Relaxed point defects in TlKCS3 (Cc)

Each is one defect in a periodic cell, named by the atoms that it adds and removes. Nearby atoms may have rearranged, and its site needn't be the most stable one. Unless it was free, the lattice is the bulk crystal's, which may come from another functional.

B in place of one C atom (BC7K8S24Tl8, charge -1), relaxed in r2SCAN+rVV10:
48
Lattice="11.0593 0 0.0286 -4.1677 -6.4854 8.0423 4.1677 -6.4854 -8.0423" pbc="T T T"
S 8.14 -7.029 -7.353
S 14.133 -7.642 -5.964
C 8.687 -6.164 -5.982
K 6.437 -8.606 -5.227
K 11.973 -5.326 -5.16
S 9.287 -7.012 -4.611
S 3.762 -3.782 -4.533
S 11.541 -9.165 -3.312
S 6.031 -5.986 -3.313
S 11.467 -2.706 -3.252
Tl 3.276 -7.587 -2.956
Tl 8.817 -4.425 -2.945
C 1.062 -10.048 -1.992
S 6.561 -8.578 -1.977
C 6.591 -6.854 -1.954
S 6.594 -2.075 -1.995
S 12.026 -5.292 -1.92
C 0.997 -3.567 -1.925
K 4.307 -10.892 -1.177
K 4.303 -4.348 -1.232
K 9.874 -7.652 -1.112
K 9.869 -1.046 -1.132
S 1.679 -9.186 -0.641
S 7.185 -5.992 -0.594
S 1.623 -2.701 -0.587
S 9.462 -10.345 0.614
S 3.915 -7.008 0.682
S 9.475 -3.743 0.713
Tl 6.699 -2.069 1.047
Tl 1.016 -11.757 1.118
Tl 6.835 -8.619 1.071
Tl 1.105 -5.379 1.116
S 4.525 -10.93 2.048
B -1.056 -9.399 2.045
C 4.491 -6.148 2.043
S 4.516 -4.425 2.026
S 9.914 -7.575 2.058
C -1.048 -2.875 2.058
K 2.237 -8.65 2.828
K 7.768 -5.345 2.84
S 5.085 -7.001 3.409
S -0.43 -3.709 3.424
S 1.816 -5.984 4.693
Tl -0.897 -7.707 4.94
Tl 4.651 -4.399 5.111
S -3.119 -5.281 6.018
C 2.399 -6.838 6.056
S 2.99 -5.957 7.402

B in place of one C atom (BC7K8S24Tl8, charge +1), loosely relaxed in r2SCAN+rVV10:
48
Lattice="11.0593 0 0.0286 -4.1677 -6.4854 8.0423 4.1677 -6.4854 -8.0423" pbc="T T T"
S 8.229 -7.049 -7.324
S 3.168 -7.626 -6.058
C 8.74 -6.202 -5.929
K 6.42 -8.505 -5.202
K 11.992 -5.433 -5.157
S 9.313 -7.08 -4.564
S 3.802 -3.78 -4.527
S 11.599 -9.133 -3.314
S 6.093 -5.957 -3.274
Tl 3.34 -7.586 -2.992
Tl 8.863 -4.511 -2.864
C 12.168 -3.41 -2.259
C 1.122 -9.995 -1.981
S 6.571 -8.57 -1.947
C 6.608 -6.848 -1.911
S 1.085 -5.058 -1.878
S 6.57 -2.234 -1.873
S 2.075 -2.315 -1.287
K 9.923 -1.054 -1.236
K 9.885 -7.607 -1.121
K 4.345 -4.51 -1.123
K 4.316 -10.748 -1.021
S 1.656 -9.121 -0.605
S 7.187 -6.011 -0.524
S 9.444 -10.314 0.647
S 9.665 -3.738 0.643
S 3.867 -7.03 0.77
Tl 1.127 -11.741 0.991
Tl 6.686 -8.578 1.099
Tl 6.716 -2.107 1.123
Tl 1.064 -5.481 1.299
S 4.323 -4.386 2.05
C -0.941 -2.858 2.01
S 4.585 -10.973 2.126
B 9.948 -9.409 2.102
C 4.397 -6.111 2.109
S 9.748 -7.575 2.194
K 7.728 -5.247 2.797
K 2.446 -8.807 2.937
S -0.41 -3.704 3.408
S 5.031 -6.905 3.49
S 7.159 -9.241 4.477
Tl -0.779 -7.92 4.722
S 1.203 -6.286 4.912
Tl 4.785 -4.254 5.059
S -2.987 -5.233 6.025
C 2.215 -7.031 6.126
S 3.007 -5.956 7.169

B in place of one C atom (BC7K8S24Tl8, atomic moments summing to 0.7 μB), loosely relaxed in r2SCAN+rVV10:
48
Lattice="11.0593 0 0.0286 -4.1677 -6.4854 8.0423 4.1677 -6.4854 -8.0423" pbc="T T T"
S 3.139 -7.635 -6.002
C 8.708 -6.195 -5.984
K 6.433 -8.594 -5.227
K 11.984 -5.367 -5.183
S 9.289 -7.052 -4.611
S 3.77 -3.725 -4.481
S 11.552 -9.194 -3.3
S 6.058 -6 -3.325
Tl 3.312 -7.592 -2.961
Tl 8.849 -4.479 -2.942
C 1.082 -10.05 -1.968
S 6.563 -8.585 -1.967
C 6.599 -6.863 -1.954
C 12.085 -3.541 -2.015
S 12.034 -5.258 -1.942
S 6.69 -2.143 -1.931
K 4.369 -4.372 -1.224
K 9.899 -1.062 -1.167
K 4.327 -10.849 -1.125
K 9.888 -7.614 -1.127
S 1.754 -2.624 -0.777
S 1.678 -9.17 -0.622
S 7.184 -5.994 -0.593
S 9.478 -10.288 0.646
S 3.884 -6.991 0.708
S 9.558 -3.73 0.684
S 3.996 -0.559 0.675
Tl 1.046 -11.722 1.104
Tl 6.789 -8.592 1.072
Tl 1.179 -5.328 1.095
Tl 6.766 -2.059 1.064
S 4.486 -4.391 2.016
C -1.002 -2.87 2.047
S 4.571 -10.962 2.053
B -1.07 -9.367 2.093
S 9.851 -7.544 2.092
C 4.47 -6.114 2.052
K 7.748 -5.291 2.811
K 2.34 -8.715 2.886
S 5.074 -6.952 3.424
S -0.439 -3.714 3.429
S 7.275 -9.212 4.677
Tl -0.937 -7.732 4.843
S 1.615 -6.134 4.76
Tl 4.692 -4.351 5.065
C 2.373 -6.919 6.084
S -3.077 -5.289 6.06
S 3.022 -5.96 7.345
